Relaxed structures from a DFT study of SiH3(NMe2) adsorbed on bare Cu2O(111)

They can include metastable forms and reference structures, such as a clean host or a free molecule. Learned potentials proposed many of the starting structures, and made any amorphous part.

A slab (C2Cu64H9NO32Si), relaxed in r2SCAN+rVV10 with the first 48 atoms held:
109
Lattice="11.9648 0 0 -5.9824 10.3618 0 0 0 30" pbc="T T F"
O 3.5 1.739 5
O 9.482 1.739 5
O 0.509 6.92 5
O 6.491 6.92 5
Cu -1.04 2.603 5.627
Cu 4.942 2.603 5.627
Cu -4.031 7.784 5.627
Cu 1.951 7.784 5.627
Cu 3.378 0.077 5.687
Cu 9.361 0.077 5.687
Cu 2.124 2.662 5.716
Cu 8.107 2.662 5.716
Cu 0.387 5.258 5.687
Cu 6.369 5.258 5.687
Cu -0.867 7.843 5.716
Cu 5.116 7.843 5.716
O 0.505 3.472 6.111
O 6.487 3.472 6.111
O -2.486 8.653 6.111
O 3.496 8.653 6.111
Cu -2.011 4.684 6.224
Cu 3.971 4.684 6.224
Cu -5.002 9.865 6.224
Cu 0.98 9.865 6.224
O -0.15 0.395 7.472
O 5.833 0.395 7.472
O -3.141 5.576 7.472
O 2.841 5.576 7.472
Cu 0.05 3.676 7.914
Cu 6.032 3.676 7.914
Cu -2.941 8.857 7.914
Cu 3.041 8.857 7.914
Cu 1.334 1.229 8.211
Cu 4.325 1.218 8.158
Cu 7.316 1.229 8.211
Cu 10.307 1.218 8.158
Cu -1.658 6.41 8.211
Cu 1.334 6.399 8.158
Cu 4.325 6.41 8.211
Cu 7.316 6.399 8.158
Cu 2.772 3.872 8.253
Cu 8.754 3.872 8.253
Cu -0.219 9.053 8.253
Cu 5.763 9.053 8.253
O 2.842 2.11 8.836
O 8.824 2.11 8.836
O -0.149 7.291 8.836
O 5.833 7.291 8.836
O 5.772 3.942 9.734
O 2.674 8.805 9.737
O -3.209 9.104 9.742
O -0.191 3.748 9.756
Cu -1.672 4.732 10.284
Cu -4.802 9.863 10.318
Cu 1.271 9.879 10.306
Cu -0.282 2.007 10.393
Cu 5.807 2.221 10.424
Cu 7.283 4.822 10.362
Cu -3.156 7.388 10.432
Cu 4.155 9.673 10.437
Cu -1.696 9.98 10.364
Cu 1.296 4.555 10.527
Cu 4.269 4.695 10.526
Cu 2.728 7.113 10.521
Cu 8.765 1.834 10.658
Cu 2.948 2.107 10.666
Cu -0.235 7.029 10.655
Cu 5.873 7.327 10.667
O 11.59 0.273 11.038
O 5.804 0.474 11.004
O -3.143 5.642 11.003
O 2.745 5.419 11.31
Cu 9.069 4.435 12.438
O 8.698 1.503 12.486
O 3.079 2.098 12.507
O -0.38 6.686 12.475
O 5.962 7.405 12.506
Cu -0.009 9.661 12.473
Cu 0.678 0.322 12.61
Cu 4.631 3.087 12.749
Cu 6.081 5.574 12.741
Cu -0.401 4.875 12.846
Cu 4.218 7.954 12.769
Cu 10.247 2.397 12.949
Cu 1.353 2.685 12.858
Cu 7.394 2.748 12.851
Cu 1.158 7.604 12.919
Cu -1.675 7.928 12.893
Cu -4.458 8.335 12.889
Cu 2.524 10.074 12.882
Cu 3.07 0.31 12.953
Cu 2.872 5.228 13.155
O 6.127 3.892 13.397
O -0.235 3.217 13.553
O 2.64 8.399 13.553
O -2.933 8.998 13.606
N 2.934 5.172 15.101
H 4.266 2.856 15.195
H 5.036 5.45 15.199
H 4.075 6.952 15.22
H 1.807 2.769 15.298
H 0.823 5.279 15.315
H 1.667 6.85 15.344
C 4.129 5.923 15.581
Si 3.032 3.485 15.711
C 1.711 5.808 15.668
H 4.154 5.931 16.678
H 1.741 5.778 16.764
H 3.088 3.606 17.193

A slab (C2Cu64H9NO32Si), relaxed in r2SCAN+rVV10 with the first 48 atoms held:
109
Lattice="11.9648 0 0 -5.9824 10.3618 0 0 0 30" pbc="T T F"
O 3.5 1.739 5
O 9.482 1.739 5
O 0.509 6.92 5
O 6.491 6.92 5
Cu -1.04 2.603 5.627
Cu 4.942 2.603 5.627
Cu -4.031 7.784 5.627
Cu 1.951 7.784 5.627
Cu 3.378 0.077 5.687
Cu 9.361 0.077 5.687
Cu 2.124 2.662 5.716
Cu 8.107 2.662 5.716
Cu 0.387 5.258 5.687
Cu 6.369 5.258 5.687
Cu -0.867 7.843 5.716
Cu 5.116 7.843 5.716
O 0.505 3.472 6.111
O 6.487 3.472 6.111
O -2.486 8.653 6.111
O 3.496 8.653 6.111
Cu -2.011 4.684 6.224
Cu 3.971 4.684 6.224
Cu -5.002 9.865 6.224
Cu 0.98 9.865 6.224
O -0.15 0.395 7.472
O 5.833 0.395 7.472
O -3.141 5.576 7.472
O 2.841 5.576 7.472
Cu 0.05 3.676 7.914
Cu 6.032 3.676 7.914
Cu -2.941 8.857 7.914
Cu 3.041 8.857 7.914
Cu 1.334 1.229 8.211
Cu 4.325 1.218 8.158
Cu 7.316 1.229 8.211
Cu 10.307 1.218 8.158
Cu -1.658 6.41 8.211
Cu 1.334 6.399 8.158
Cu 4.325 6.41 8.211
Cu 7.316 6.399 8.158
Cu 2.772 3.872 8.253
Cu 8.754 3.872 8.253
Cu -0.219 9.053 8.253
Cu 5.763 9.053 8.253
O 2.842 2.11 8.836
O 8.824 2.11 8.836
O -0.149 7.291 8.836
O 5.833 7.291 8.836
O 5.715 3.913 9.736
O -3.282 8.935 9.74
O 2.726 9.12 9.729
O -0.187 3.631 9.755
Cu 1.247 4.689 10.29
Cu 7.315 4.684 10.294
Cu -1.784 9.902 10.273
Cu 5.689 2.2 10.432
Cu 4.219 4.802 10.369
Cu -3.174 7.2 10.383
Cu 2.718 7.399 10.421
Cu 1.228 10.003 10.38
Cu -0.197 1.931 10.516
Cu -1.651 4.516 10.454
Cu -4.755 9.752 10.512
Cu 4.237 9.862 10.526
Cu 2.808 1.851 10.661
Cu 8.655 2.131 10.661
Cu -0.176 7.038 10.66
Cu 5.616 7.265 10.657
O 5.663 0.455 11.006
O -3.11 5.471 11.039
O 2.696 5.65 10.997
O 11.743 0.238 11.305
Cu 2.527 4.453 12.45
Cu -0.566 9.616 12.444
O 2.873 1.476 12.482
O 8.471 2.214 12.494
O -0.146 6.715 12.49
O 5.419 7.249 12.494
Cu 7.799 5.44 12.611
Cu 10.208 2.796 12.742
Cu 8.395 0.387 12.77
Cu 7.151 7.818 12.824
Cu 3.892 8.253 12.756
Cu -3.086 10.017 12.842
Cu 1.33 2.408 12.905
Cu 4.162 2.715 12.918
Cu 6.927 3.127 12.905
Cu -0.007 4.912 12.851
Cu -1.718 7.566 12.937
Cu 1.152 7.96 12.882
Cu 5.408 5.465 12.961
Cu 11.805 0.059 13.153
O -0.164 3.233 13.487
O -3.231 8.336 13.526
O 2.437 9.078 13.453
O 5.41 3.795 13.632
H 4.825 8.411 15.129
N 5.761 10.313 15.095
H 9.638 0.178 15.164
H 10.559 1.705 15.228
H 2.437 0.027 15.294
H 6.599 8.367 15.269
H 1.229 2.163 15.474
C 10.526 0.669 15.569
C 5.696 8.903 15.57
Si 1.237 0.725 15.805
H 10.477 0.644 16.665
H 5.605 8.877 16.662
H 1.109 0.53 17.276

A slab (C2Cu64H9NO32Si), relaxed in r2SCAN+rVV10 with the first 48 atoms held:
109
Lattice="11.9648 0 0 -5.9824 10.3618 0 0 0 30" pbc="T T F"
O 3.5 1.739 5
O 9.482 1.739 5
O 0.509 6.92 5
O 6.491 6.92 5
Cu -1.04 2.603 5.627
Cu 4.942 2.603 5.627
Cu -4.031 7.784 5.627
Cu 1.951 7.784 5.627
Cu 3.378 0.077 5.687
Cu 9.361 0.077 5.687
Cu 2.124 2.662 5.716
Cu 8.107 2.662 5.716
Cu 0.387 5.258 5.687
Cu 6.369 5.258 5.687
Cu -0.867 7.843 5.716
Cu 5.116 7.843 5.716
O 0.505 3.472 6.111
O 6.487 3.472 6.111
O -2.486 8.653 6.111
O 3.496 8.653 6.111
Cu -2.011 4.684 6.224
Cu 3.971 4.684 6.224
Cu -5.002 9.865 6.224
Cu 0.98 9.865 6.224
O -0.15 0.395 7.472
O 5.833 0.395 7.472
O -3.141 5.576 7.472
O 2.841 5.576 7.472
Cu 0.05 3.676 7.914
Cu 6.032 3.676 7.914
Cu -2.941 8.857 7.914
Cu 3.041 8.857 7.914
Cu 1.334 1.229 8.211
Cu 4.325 1.218 8.158
Cu 7.316 1.229 8.211
Cu 10.307 1.218 8.158
Cu -1.658 6.41 8.211
Cu 1.334 6.399 8.158
Cu 4.325 6.41 8.211
Cu 7.316 6.399 8.158
Cu 2.772 3.872 8.253
Cu 8.754 3.872 8.253
Cu -0.219 9.053 8.253
Cu 5.763 9.053 8.253
O 2.842 2.11 8.836
O 8.824 2.11 8.836
O -0.149 7.291 8.836
O 5.833 7.291 8.836
O -0.214 3.939 9.73
O -3.313 8.809 9.735
O 2.766 9.085 9.744
O 5.807 3.757 9.76
Cu 4.312 4.728 10.279
Cu -4.713 9.882 10.307
Cu 1.18 9.854 10.325
Cu 5.709 2.013 10.39
Cu -0.177 2.214 10.406
Cu 1.296 4.813 10.367
Cu 2.816 7.369 10.437
Cu -1.83 9.676 10.431
Cu 4.278 9.969 10.358
Cu 7.291 4.562 10.543
Cu -1.712 4.7 10.523
Cu -3.253 7.116 10.513
Cu 2.814 1.838 10.659
Cu 8.92 2.102 10.666
Cu 5.729 7.02 10.652
Cu -0.13 7.315 10.67
O 5.607 0.275 11.028
O -0.188 0.47 10.993
O 2.834 5.622 11.012
O 8.739 5.433 11.32
Cu 3.118 4.405 12.433
O 2.777 1.503 12.487
O 9.054 2.079 12.508
O 5.56 6.664 12.47
O -0.073 7.377 12.511
Cu 5.936 9.649 12.459
Cu 6.627 0.319 12.621
Cu -1.339 3.039 12.702
Cu 0.025 5.536 12.745
Cu 1.444 2.721 12.836
Cu -1.819 7.925 12.783
Cu 9.026 0.289 12.946
Cu 7.345 2.663 12.891
Cu 5.582 4.863 12.871
Cu 7.083 7.596 12.915
Cu 4.267 7.912 12.883
Cu 1.473 8.313 12.884
Cu -3.468 10.081 12.863
Cu 4.322 2.389 12.981
Cu -2.884 5.328 13.153
O 0.149 3.837 13.368
O -3.409 8.407 13.532
O 5.79 3.223 13.615
O 3 8.974 13.594
N -2.841 5.199 15.104
H 8.599 3.143 15.151
H -1.617 3.468 15.211
H 7.016 5.001 15.243
H -0.24 5.761 15.272
H 7.619 6.677 15.346
H -1.813 7.651 15.414
C 9.369 3.803 15.559
C 7.806 5.643 15.641
Si -1.542 6.247 15.775
H 9.331 3.752 16.654
H 7.8 5.57 16.736
H -1.627 6.065 17.25

A slab (C2Cu64H9NO32Si), relaxed in r2SCAN+rVV10 with the first 48 atoms held:
109
Lattice="11.9648 0 0 -5.9824 10.3618 0 0 0 30" pbc="T T F"
O 3.5 1.739 5
O 9.482 1.739 5
O 0.509 6.92 5
O 6.491 6.92 5
Cu -1.04 2.603 5.627
Cu 4.942 2.603 5.627
Cu -4.031 7.784 5.627
Cu 1.951 7.784 5.627
Cu 3.378 0.077 5.687
Cu 9.361 0.077 5.687
Cu 2.124 2.662 5.716
Cu 8.107 2.662 5.716
Cu 0.387 5.258 5.687
Cu 6.369 5.258 5.687
Cu -0.867 7.843 5.716
Cu 5.116 7.843 5.716
O 0.505 3.472 6.111
O 6.487 3.472 6.111
O -2.486 8.653 6.111
O 3.496 8.653 6.111
Cu -2.011 4.684 6.224
Cu 3.971 4.684 6.224
Cu -5.002 9.865 6.224
Cu 0.98 9.865 6.224
O -0.15 0.395 7.472
O 5.833 0.395 7.472
O -3.141 5.576 7.472
O 2.841 5.576 7.472
Cu 0.05 3.676 7.914
Cu 6.032 3.676 7.914
Cu -2.941 8.857 7.914
Cu 3.041 8.857 7.914
Cu 1.334 1.229 8.211
Cu 4.325 1.218 8.158
Cu 7.316 1.229 8.211
Cu 10.307 1.218 8.158
Cu -1.658 6.41 8.211
Cu 1.334 6.399 8.158
Cu 4.325 6.41 8.211
Cu 7.316 6.399 8.158
Cu 2.772 3.872 8.253
Cu 8.754 3.872 8.253
Cu -0.219 9.053 8.253
Cu 5.763 9.053 8.253
O 2.842 2.11 8.836
O 8.824 2.11 8.836
O -0.149 7.291 8.836
O 5.833 7.291 8.836
O 5.766 3.921 9.743
O 2.679 8.815 9.738
O -3.212 9.065 9.746
O -0.179 3.78 9.757
Cu -1.685 4.736 10.27
Cu -4.789 9.878 10.308
Cu 1.274 9.882 10.309
Cu -0.262 2.038 10.39
Cu 5.791 2.203 10.437
Cu 7.257 4.804 10.403
Cu -3.163 7.351 10.448
Cu 4.161 9.699 10.423
Cu -1.702 9.954 10.359
Cu 1.318 4.561 10.54
Cu 2.741 7.123 10.523
Cu 4.274 4.675 10.551
Cu 8.773 1.841 10.658
Cu 2.879 2.031 10.661
Cu -0.216 6.997 10.655
Cu 5.864 7.383 10.659
O 11.599 0.3 11.019
O 5.792 0.454 11.012
O -3.166 5.606 11.04
O 2.764 5.433 11.323
Cu 9.162 4.399 12.446
Cu -0.051 9.569 12.433
O 8.699 1.511 12.485
O 2.989 1.936 12.489
O -0.338 6.578 12.466
O 5.931 7.529 12.485
Cu 0.622 0.199 12.638
Cu 4.568 2.915 12.658
Cu 6.059 5.687 12.697
Cu 4.18 8.008 12.8
Cu 1.302 2.554 12.901
Cu 7.389 2.734 12.853
Cu -0.357 4.797 12.932
Cu -1.637 7.798 12.932
Cu -4.435 8.298 12.945
Cu 2.483 10.084 12.871
Cu 3.039 0.163 12.973
Cu 10.251 2.358 13.008
Cu 1.149 7.547 12.957
Cu 3.167 5.269 13.132
O 6.077 3.903 13.359
O -0.233 3.144 13.647
O 2.586 8.424 13.56
O -2.88 8.863 13.664
H 4.585 2.847 14.71
H 5.851 5.645 14.788
Si 5.232 4.239 14.93
N 3.534 5.009 15.017
H 2.513 3.154 15.128
H 4.267 6.972 15.338
H 1.513 4.568 15.511
C 2.507 4.128 15.617
H 2.542 6.773 15.666
C 3.52 6.296 15.751
H 5.812 3.93 16.279
H 2.715 3.981 16.683
H 3.746 6.121 16.808

A slab (C2Cu64H9NO32Si), relaxed in r2SCAN+rVV10 with the first 48 atoms held:
109
Lattice="11.9648 0 0 -5.9824 10.3618 0 0 0 30" pbc="T T F"
O 3.5 1.739 5
O 9.482 1.739 5
O 0.509 6.92 5
O 6.491 6.92 5
Cu -1.04 2.603 5.627
Cu 4.942 2.603 5.627
Cu -4.031 7.784 5.627
Cu 1.951 7.784 5.627
Cu 3.378 0.077 5.687
Cu 9.361 0.077 5.687
Cu 2.124 2.662 5.716
Cu 8.107 2.662 5.716
Cu 0.387 5.258 5.687
Cu 6.369 5.258 5.687
Cu -0.867 7.843 5.716
Cu 5.116 7.843 5.716
O 0.505 3.472 6.111
O 6.487 3.472 6.111
O -2.486 8.653 6.111
O 3.496 8.653 6.111
Cu -2.011 4.684 6.224
Cu 3.971 4.684 6.224
Cu -5.002 9.865 6.224
Cu 0.98 9.865 6.224
O -0.15 0.395 7.472
O 5.833 0.395 7.472
O -3.141 5.576 7.472
O 2.841 5.576 7.472
Cu 0.05 3.676 7.914
Cu 6.032 3.676 7.914
Cu -2.941 8.857 7.914
Cu 3.041 8.857 7.914
Cu 1.334 1.229 8.211
Cu 4.325 1.218 8.158
Cu 7.316 1.229 8.211
Cu 10.307 1.218 8.158
Cu -1.658 6.41 8.211
Cu 1.334 6.399 8.158
Cu 4.325 6.41 8.211
Cu 7.316 6.399 8.158
Cu 2.772 3.872 8.253
Cu 8.754 3.872 8.253
Cu -0.219 9.053 8.253
Cu 5.763 9.053 8.253
O 2.842 2.11 8.836
O 8.824 2.11 8.836
O -0.149 7.291 8.836
O 5.833 7.291 8.836
O 5.802 3.988 9.724
O 2.642 8.883 9.713
O -3.289 9.062 9.722
O -0.135 3.752 9.761
Cu 5.794 2.25 10.344
Cu -1.619 4.736 10.278
Cu -4.844 9.844 10.347
Cu -1.785 9.94 10.328
Cu 1.223 9.894 10.349
Cu -0.277 2.014 10.402
Cu 7.332 4.828 10.361
Cu -3.157 7.365 10.45
Cu 1.321 4.617 10.535
Cu 4.315 4.763 10.522
Cu 4.109 9.715 10.466
Cu 2.735 7.237 10.569
Cu 8.906 1.871 10.68
Cu 2.963 2.212 10.669
Cu -0.206 7.07 10.663
Cu 5.818 7.35 10.679
O 5.689 0.498 10.886
O -3.093 5.621 11.019
O 11.564 0.276 11.053
O 2.782 5.514 11.268
O 9.028 1.58 12.524
O 3.17 2.256 12.51
Cu 9.281 4.517 12.501
O -0.229 6.919 12.501
O 5.883 7.438 12.511
Cu 1.324 8.1 12.539
Cu 4.049 8.201 12.522
Cu 0.68 0.552 12.586
Cu 6.129 5.597 12.642
Cu 0.084 10.207 12.6
Cu 4.791 3.095 12.745
Cu -1.638 8.11 12.736
Cu 7.642 2.763 12.824
Cu -4.528 8.408 12.77
Cu 3.078 0.454 12.892
Cu 1.479 2.844 12.938
Cu -0.248 5.115 12.861
Cu 2.474 10.135 12.932
Cu -1.437 2.535 12.998
Cu 3.044 5.91 13.048
O 6.319 3.897 13.271
O -2.987 9.106 13.414
O -0.045 3.488 13.639
H 0.987 9.545 13.668
O 3.609 8.938 14.273
N 3.298 6.19 14.944
H 5.362 6.682 14.937
H 5.026 4.945 15.081
H 1.384 7.896 15.201
H 1.365 5.391 15.339
Si 2.869 7.924 15.277
H 2.693 4.225 15.45
C 4.697 5.941 15.386
C 2.396 5.254 15.665
H 4.756 6.024 16.476
H 2.462 5.415 16.747
H 3.306 8.146 16.681

A slab (C2Cu64H9NO32Si), relaxed in r2SCAN+rVV10 with the first 48 atoms held:
109
Lattice="11.9648 0 0 -5.9824 10.3618 0 0 0 30" pbc="T T F"
O 3.5 1.739 5
O 9.482 1.739 5
O 0.509 6.92 5
O 6.491 6.92 5
Cu -1.04 2.603 5.627
Cu 4.942 2.603 5.627
Cu -4.031 7.784 5.627
Cu 1.951 7.784 5.627
Cu 3.378 0.077 5.687
Cu 9.361 0.077 5.687
Cu 2.124 2.662 5.716
Cu 8.107 2.662 5.716
Cu 0.387 5.258 5.687
Cu 6.369 5.258 5.687
Cu -0.867 7.843 5.716
Cu 5.116 7.843 5.716
O 0.505 3.472 6.111
O 6.487 3.472 6.111
O -2.486 8.653 6.111
O 3.496 8.653 6.111
Cu -2.011 4.684 6.224
Cu 3.971 4.684 6.224
Cu -5.002 9.865 6.224
Cu 0.98 9.865 6.224
O -0.15 0.395 7.472
O 5.833 0.395 7.472
O -3.141 5.576 7.472
O 2.841 5.576 7.472
Cu 0.05 3.676 7.914
Cu 6.032 3.676 7.914
Cu -2.941 8.857 7.914
Cu 3.041 8.857 7.914
Cu 1.334 1.229 8.211
Cu 4.325 1.218 8.158
Cu 7.316 1.229 8.211
Cu 10.307 1.218 8.158
Cu -1.658 6.41 8.211
Cu 1.334 6.399 8.158
Cu 4.325 6.41 8.211
Cu 7.316 6.399 8.158
Cu 2.772 3.872 8.253
Cu 8.754 3.872 8.253
Cu -0.219 9.053 8.253
Cu 5.763 9.053 8.253
O 2.842 2.11 8.836
O 8.824 2.11 8.836
O -0.149 7.291 8.836
O 5.833 7.291 8.836
O -0.317 3.624 9.737
O 5.764 3.923 9.742
O -3.201 9.123 9.734
O 2.798 8.928 9.756
Cu -1.719 4.699 10.305
Cu 4.171 4.683 10.317
Cu 1.318 9.913 10.284
Cu 5.817 2.208 10.432
Cu 1.164 4.492 10.439
Cu 7.277 4.799 10.363
Cu 2.709 7.188 10.393
Cu -3.166 7.403 10.424
Cu -1.691 10.003 10.363
Cu -0.263 1.932 10.52
Cu 4.286 9.735 10.524
Cu -4.704 9.875 10.525
Cu 8.738 1.848 10.655
Cu 2.881 2.146 10.668
Cu -0.21 7.016 10.658
Cu 5.94 7.287 10.666
O 5.83 0.462 11.004
O 2.616 5.454 11.039
O -3.17 5.655 11.003
O 11.717 0.236 11.307
Cu 0.095 9.616 12.439
O 8.595 1.501 12.475
O 2.971 2.227 12.507
Cu 8.962 4.476 12.47
O -0.279 6.686 12.487
O 6.07 7.276 12.507
Cu 3.669 5.497 12.611
Cu 3.089 0.397 12.746
Cu -4.346 8.269 12.747
Cu 1.226 2.779 12.763
Cu -1.583 7.933 12.85
Cu 2.59 10.051 12.842
Cu 10.131 2.421 12.919
Cu 7.3 2.743 12.894
Cu 4.518 3.153 12.892
Cu -0.47 4.894 12.879
Cu 4.343 7.861 12.86
Cu 6.062 5.488 12.953
Cu 1.271 7.577 12.951
Cu 11.813 0.034 13.153
O -2.851 9.076 13.395
O -0.352 3.22 13.548
O 6.044 3.814 13.608
O 2.756 8.394 13.556
N 5.875 10.342 15.099
H 1.976 0.375 15.2
H 0.931 1.82 15.233
H -4.64 8.099 15.213
H 10.5 1.59 15.327
H 4.872 7.883 15.281
H 3.761 10.337 15.302
C 1.044 0.793 15.586
C 10.599 0.553 15.656
Si 6.053 8.662 15.711
H 1.068 0.793 16.683
H 10.626 0.533 16.752
H 6.079 8.787 17.194

A slab (C2Cu64H9NO32Si), relaxed in r2SCAN+rVV10 with the first 48 atoms held:
109
Lattice="11.9648 0 0 -5.9824 10.3618 0 0 0 30" pbc="T T F"
O 3.5 1.739 5
O 9.482 1.739 5
O 0.509 6.92 5
O 6.491 6.92 5
Cu -1.04 2.603 5.627
Cu 4.942 2.603 5.627
Cu -4.031 7.784 5.627
Cu 1.951 7.784 5.627
Cu 3.378 0.077 5.687
Cu 9.361 0.077 5.687
Cu 2.124 2.662 5.716
Cu 8.107 2.662 5.716
Cu 0.387 5.258 5.687
Cu 6.369 5.258 5.687
Cu -0.867 7.843 5.716
Cu 5.116 7.843 5.716
O 0.505 3.472 6.111
O 6.487 3.472 6.111
O -2.486 8.653 6.111
O 3.496 8.653 6.111
Cu -2.011 4.684 6.224
Cu 3.971 4.684 6.224
Cu -5.002 9.865 6.224
Cu 0.98 9.865 6.224
O -0.15 0.395 7.472
O 5.833 0.395 7.472
O -3.141 5.576 7.472
O 2.841 5.576 7.472
Cu 0.05 3.676 7.914
Cu 6.032 3.676 7.914
Cu -2.941 8.857 7.914
Cu 3.041 8.857 7.914
Cu 1.334 1.229 8.211
Cu 4.325 1.218 8.158
Cu 7.316 1.229 8.211
Cu 10.307 1.218 8.158
Cu -1.658 6.41 8.211
Cu 1.334 6.399 8.158
Cu 4.325 6.41 8.211
Cu 7.316 6.399 8.158
Cu 2.772 3.872 8.253
Cu 8.754 3.872 8.253
Cu -0.219 9.053 8.253
Cu 5.763 9.053 8.253
O 2.842 2.11 8.836
O 8.824 2.11 8.836
O -0.149 7.291 8.836
O 5.833 7.291 8.836
O -0.308 3.63 9.737
O 5.768 3.918 9.743
O -3.21 9.124 9.735
O 2.792 8.928 9.753
Cu -1.714 4.702 10.3
Cu 4.177 4.686 10.313
Cu 1.314 9.912 10.289
Cu 5.822 2.202 10.433
Cu 1.175 4.496 10.438
Cu 7.281 4.797 10.362
Cu 2.711 7.188 10.392
Cu -3.17 7.403 10.425
Cu -1.696 9.996 10.368
Cu -0.266 1.934 10.513
Cu 4.28 9.738 10.516
Cu -4.712 9.874 10.533
Cu 8.745 1.844 10.658
Cu 2.906 2.138 10.666
Cu -0.23 7.031 10.658
Cu 5.945 7.281 10.665
O 5.826 0.457 11.009
O 2.627 5.457 11.044
O -3.167 5.653 11.002
O 11.705 0.241 11.306
Cu 0.094 9.616 12.447
O 8.617 1.478 12.479
O 3.017 2.213 12.505
Cu 8.972 4.455 12.454
O -0.318 6.708 12.486
O 6.069 7.261 12.507
Cu 3.68 5.45 12.621
Cu 1.279 2.794 12.736
Cu 3.096 0.386 12.774
Cu 4.335 7.825 12.828
Cu -4.361 8.257 12.758
Cu 2.611 10.022 12.848
Cu 10.159 2.406 12.913
Cu 7.327 2.721 12.905
Cu 4.562 3.132 12.906
Cu -0.462 4.906 12.852
Cu 1.249 7.565 12.943
Cu -1.617 7.951 12.872
Cu 6.076 5.474 12.961
Cu 11.658 0.067 13.156
O -2.897 9.073 13.445
O -0.309 3.228 13.495
O 2.756 8.343 13.536
O 6.082 3.801 13.623
H 6.722 8.441 15.132
N 5.746 10.323 15.099
H 1.864 0.239 15.172
H 0.907 1.743 15.237
H 4.952 8.359 15.269
H 3.088 10.328 15.315
H 10.217 2.136 15.47
C 0.964 0.707 15.576
C 5.842 8.915 15.573
Si 10.254 0.701 15.814
H 1.012 0.68 16.672
H 5.931 8.891 16.665
H 10.399 0.521 17.284

A slab (C2Cu64H9NO32Si), relaxed in r2SCAN+rVV10 with the first 48 atoms held:
109
Lattice="11.9648 0 0 -5.9824 10.3618 0 0 0 30" pbc="T T F"
O 3.5 1.739 5
O 9.482 1.739 5
O 0.509 6.92 5
O 6.491 6.92 5
Cu -1.04 2.603 5.627
Cu 4.942 2.603 5.627
Cu -4.031 7.784 5.627
Cu 1.951 7.784 5.627
Cu 3.378 0.077 5.687
Cu 9.361 0.077 5.687
Cu 2.124 2.662 5.716
Cu 8.107 2.662 5.716
Cu 0.387 5.258 5.687
Cu 6.369 5.258 5.687
Cu -0.867 7.843 5.716
Cu 5.116 7.843 5.716
O 0.505 3.472 6.111
O 6.487 3.472 6.111
O -2.486 8.653 6.111
O 3.496 8.653 6.111
Cu -2.011 4.684 6.224
Cu 3.971 4.684 6.224
Cu -5.002 9.865 6.224
Cu 0.98 9.865 6.224
O -0.15 0.395 7.472
O 5.833 0.395 7.472
O -3.141 5.576 7.472
O 2.841 5.576 7.472
Cu 0.05 3.676 7.914
Cu 6.032 3.676 7.914
Cu -2.941 8.857 7.914
Cu 3.041 8.857 7.914
Cu 1.334 1.229 8.211
Cu 4.325 1.218 8.158
Cu 7.316 1.229 8.211
Cu 10.307 1.218 8.158
Cu -1.658 6.41 8.211
Cu 1.334 6.399 8.158
Cu 4.325 6.41 8.211
Cu 7.316 6.399 8.158
Cu 2.772 3.872 8.253
Cu 8.754 3.872 8.253
Cu -0.219 9.053 8.253
Cu 5.763 9.053 8.253
O 2.842 2.11 8.836
O 8.824 2.11 8.836
O -0.149 7.291 8.836
O 5.833 7.291 8.836
O -0.322 3.627 9.735
O 5.757 3.903 9.744
O -3.206 9.12 9.73
O 2.816 8.938 9.76
Cu -1.722 4.701 10.306
Cu 4.17 4.673 10.325
Cu 1.32 9.909 10.279
Cu 5.806 2.187 10.437
Cu 1.16 4.495 10.431
Cu 7.268 4.787 10.358
Cu 2.717 7.194 10.39
Cu -3.169 7.394 10.406
Cu -1.697 9.993 10.366
Cu -0.263 1.935 10.514
Cu 4.3 9.743 10.543
Cu -4.704 9.881 10.523
Cu 8.719 1.84 10.652
Cu 2.859 2.134 10.67
Cu -0.178 7.018 10.659
Cu 5.928 7.282 10.666
O 5.824 0.441 11.012
O 2.615 5.456 11.027
O -3.18 5.65 10.993
O 11.73 0.252 11.321
Cu 0.126 9.583 12.432
O 8.549 1.481 12.469
O 2.915 2.195 12.512
Cu 8.926 4.465 12.456
O -0.216 6.681 12.487
O 6.062 7.259 12.508
Cu 3.633 5.499 12.621
Cu 3.014 0.355 12.745
Cu -4.33 8.219 12.699
Cu 1.169 2.742 12.785
Cu -1.548 7.9 12.836
Cu 10.072 2.412 12.918
Cu 7.255 2.729 12.882
Cu 4.461 3.131 12.883
Cu -0.479 4.897 12.863
Cu 6.033 5.468 12.945
Cu 4.353 7.843 12.89
Cu 2.589 10.041 12.87
Cu 1.329 7.568 12.98
Cu 0.103 0.141 13.154
O -2.842 9.017 13.367
O -0.421 3.224 13.533
O 5.989 3.792 13.593
O 2.797 8.402 13.613
N 0.144 0.006 15.105
H 5.627 8.305 15.146
H -4.593 8.651 15.207
H 4.022 10.142 15.245
H 2.738 0.599 15.266
H 10.585 1.463 15.348
H 1.142 2.468 15.43
C 10.786 0.432 15.643
C 6.389 8.973 15.556
Si 1.433 1.065 15.778
H 10.782 0.359 16.737
H 6.35 8.918 16.651
H 1.356 0.871 17.253
